Relaxed crystal structures

MgAlON (Pca21), relaxed in r2SCAN:
{"group": "Pca2_1", "cell": {"a": 5.525, "b": 6.355, "c": 5.062}, "sites": [["Mg", "4a", 0.0829, 0.1343, 0], ["Al", "4a", 0.0867, 0.6143, 0.0067], ["O", "4a", 0.067, 0.1382, 0.6016], ["N", "4a", 0.0975, 0.6105, 0.6374]]}

CsCa(N3)3·H2O (P-1), relaxed in r2SCAN:
{"group": "P-1", "cell": {"a": 6.835, "b": 7.569, "c": 8.793, "alpha": 71.24, "beta": 82.72, "gamma": 80.39}, "sites": [["Cs", "2i", 0.2424, 0.1806, 0.0956], ["Ca", "2i", 0.3097, 0.1871, 0.6], ["O", "2i", 0.1075, 0.4019, 0.7208], ["N", "2i", 0.0408, 0.8172, 0.4472], ["N", "2i", 0.1852, 0.8664, 0.4661], ["N", "2i", 0.2297, 0.6192, 0.893], ["N", "2i", 0.2559, 0.7743, 0.8705], ["N", "2i", 0.2799, 0.9313, 0.8504], ["N", "2i", 0.3077, 0.436, 0.3387], ["N", "2i", 0.3326, 0.9187, 0.4826], ["N", "2i", 0.3905, 0.5704, 0.2908], ["N", "2i", 0.4709, 0.7044, 0.2421], ["H", "2i", 0.026, 0.5419, 0.3113], ["H", "2i", 0.1565, 0.4909, 0.7612]]}

Ba3SrN2F2 (R3m), relaxed in r2SCAN:
{"group": "R3m", "cell": {"a": 3.926, "c": 39.309}, "sites": [["N", "3a", 0, 0, 0], ["Ba", "3a", 0, 0, 0.1239], ["F", "3a", 0, 0, 0.246], ["Sr", "3a", 0, 0, 0.3682], ["N", "3a", 0, 0, 0.4949], ["Ba", "3a", 0, 0, 0.629], ["F", "3a", 0, 0, 0.741], ["Ba", "3a", 0, 0, 0.868]]}

Ca6N3HBr2 (P-3m1), relaxed in r2SCAN:
{"group": "P-3m1", "cell": {"a": 3.659, "c": 19.532}, "sites": [["Ca", "2c", 0, 0, 0.2908], ["Ca", "2d", "1/3", "2/3", 0.0625], ["Ca", "2d", "1/3", "2/3", 0.5843], ["N", "1a", 0, 0, 0], ["N", "2d", "1/3", "2/3", 0.3531], ["H", "1b", 0, 0, 0.5], ["Br", "2d", "1/3", "2/3", 0.8234]]}
